Relaxed structures from a DFT study of the aqueous cleavage of the Si-N bond of Si(NH2)3-NHCH3 (a cluster model of SiCN) by acid hydrolysis with H3O⁺; 3 further explicit waters

They can include metastable forms and fragments. Learned potentials proposed many of the starting structures.

The reactants' complex (1 C, 19 H, 4 N, 4 O and 1 Si atoms, charge +1, singlet), relaxed in B3LYP-D4 in a continuum of water:
29
pbc="F F F"
C 1.275 1.826 -0.062
N 0.696 0.485 0.247
Si -0.837 -0.036 -0.615
N -0.332 -0.133 -2.254
N -1.991 1.111 -0.064
N -1.352 -1.563 -0.136
O 2.687 -1.507 -0.176
O 1.591 -2.213 -2.58
O 0.252 0.308 3.05
O -2.409 0.861 2.746
H 1.537 1.883 -1.126
H 0.548 2.611 0.181
H 2.179 1.969 0.542
H 1.437 -0.237 0.076
H -1.054 -0.406 -2.924
H 0.184 0.658 -2.644
H -1.748 2.102 -0.122
H -2.938 0.993 -0.428
H -1.886 -1.721 0.715
H -0.958 -2.421 -0.514
H 2.387 -1.84 -1.059
H -2.328 0.929 1.76
H 3.57 -1.138 -0.331
H 0.669 1.031 3.542
H 0.876 -1.529 -2.506
H 0.528 0.434 1.282
H -0.718 0.508 3.065
H 1.128 -3.065 -2.568
H -2.992 0.102 2.9

The products' complex (1 C, 19 H, 4 N, 4 O and 1 Si atoms, charge +1, singlet), relaxed in B3LYP-D4 in a continuum of water:
29
pbc="F F F"
C 0.048 3.102 1.928
N -0.88 2.005 1.622
Si 1.001 -0.526 -0.572
N 1.36 -0.396 1.356
N 0.666 -0.666 -2.512
N 0.518 -2.185 -0.375
O 2.598 -0.101 -0.8
O -2.651 0.021 -1.514
O -0.121 0.675 -0.527
O -2.315 -2.353 -0.03
H 1.039 2.688 2.171
H -0.281 3.729 2.775
H 0.16 3.745 1.042
H 2.95 -0.042 -1.698
H 0.542 -0.602 1.938
H 2.102 -1.04 1.653
H -0.311 -0.919 -2.699
H 1.248 -1.357 -2.998
H -1.328 -2.313 -0.137
H 0.828 -2.693 0.452
H -1.009 1.407 2.442
H 1.68 0.542 1.618
H 0.577 -2.81 -1.178
H -2.691 -0.845 -1.053
H 0.818 0.232 -2.983
H -2.575 -3.195 -0.435
H -1.773 0.362 -1.234
H -0.394 1.159 0.348
H -1.807 2.377 1.4

An intermediate (1 C, 19 H, 4 N, 4 O and 1 Si atoms, charge +1, singlet), relaxed in B3LYP-D4 in a continuum of water:
29
pbc="F F F"
C -1.476 -0.687 2.481
N -0.042 -0.999 2.252
Si 0.824 -0.388 0.574
N 0.394 1.275 0.92
N 2.293 -1.113 1.089
N 1.692 0.2 -1.102
O -0.577 -1.261 -2.986
O -0.308 -1.286 -0.244
O -1.909 1.933 -0.506
O -0.478 1.452 -2.766
H -1.82 -1.154 3.414
H -1.612 0.399 2.553
H -2.064 -1.069 1.639
H 0.498 -0.66 3.056
H 0.223 1.53 1.893
H 0.988 1.998 0.515
H 3.156 -1.081 0.555
H 2.424 -1.583 1.979
H 2.027 -0.594 -1.658
H 2.508 0.796 -0.932
H 1.055 0.734 -1.715
H -0.641 -0.279 -3.072
H -1.453 -1.597 -3.227
H 0.068 -2.018 2.275
H -0.36 -1.282 -1.228
H -2.584 1.252 -0.365
H -1.138 1.66 0.072
H -1.086 1.694 -2.019
H -0.602 2.128 -3.449

An intermediate (1 C, 19 H, 4 N, 4 O and 1 Si atoms, charge +1, singlet), relaxed in B3LYP-D4 in a continuum of water:
29
pbc="F F F"
C 0.737 2.429 0.924
N 1.496 1.696 -0.125
Si 0.882 -0.087 -0.691
N 1.079 -0.744 0.915
N -0.697 0.549 -1.096
N 2.117 -0.181 -1.878
O -2.608 0.96 0.925
O -1.392 -1.192 2.187
O -1.593 -2.941 0.142
O 0.306 -1.868 -1.223
H 1.259 3.361 1.181
H 0.648 1.804 1.82
H -0.265 2.665 0.55
H 1.554 2.297 -0.955
H 1.37 -1.721 0.946
H 1.669 -0.226 1.565
H -1.253 -0.028 -1.725
H -0.71 1.502 -1.463
H 2.826 0.534 -2.015
H 2.369 -1.051 -2.338
H -1.929 0.816 0.206
H 0.136 -1.998 -2.17
H -3.458 0.749 0.511
H -1.64 -2.346 0.942
H -1.947 -0.441 1.875
H 2.469 1.6 0.187
H -2.456 -2.863 -0.293
H -0.494 -0.973 1.813
H -0.474 -2.301 -0.714

An intermediate (1 C, 19 H, 4 N, 4 O and 1 Si atoms, charge +1, singlet), relaxed in B3LYP-D4 in a continuum of water:
29
pbc="F F F"
C 2.643 0.112 -0.601
N 2.102 0.015 0.773
Si 0.002 -0.07 1.113
N 0.445 -0.179 2.772
N -1.799 -0.185 1.319
N -0.068 1.43 0.192
O 0.017 -1.504 0.174
O -0.199 1.012 -2.539
O -3.285 -0.47 -0.866
O -1.244 -1.271 -2.079
H 3.742 0.066 -0.595
H 2.329 1.061 -1.053
H 2.255 -0.713 -1.212
H 2.458 0.805 1.319
H 1.381 -0.135 3.161
H -0.265 -0.238 3.497
H -2.074 -1.034 1.819
H -2.182 0.591 1.864
H 0.709 2.083 0.286
H -0.933 1.956 0.314
H 2.509 -0.81 1.225
H 0.853 -1.979 0.071
H -0.715 -1.482 -1.233
H -0.095 1.2 -1.551
H 0.702 0.989 -2.895
H -2.732 -0.292 -0.001
H -3.578 0.399 -1.182
H -0.807 -0.397 -2.409
H -2.17 -0.959 -1.684
